Relaxed crystal structures

MgB2N2 (R-3m), relaxed in HSE06:
{"group": "R-3m", "cell": {"a": 2.642, "c": 17.705}, "sites": [["Mg", "3b", 0, 0, 0.5], ["B", "6c", 0, 0, 0.0487], ["N", "6c", 0, 0, 0.2502]]}

Na2SiN2 (I-42d), relaxed in HSE06:
{"group": "I-42d", "cell": {"a": 5.261, "c": 8.178}, "sites": [["Si", "4a", 0, 0, 0], ["N", "8d", 0.1139, 0.25, 0.125], ["Na", "8d", 0.5714, 0.25, 0.125]]}

Na2SiN2 (P42/mcm), relaxed in HSE06:
{"group": "P4_2/mcm", "cell": {"a": 5.14, "c": 4.819}, "sites": [["Si", "2b", 0, 0, 0.25], ["N", "4i", 0.1778, 0.1778, 0], ["Na", "4j", 0.318, 0.318, 0.5]]}
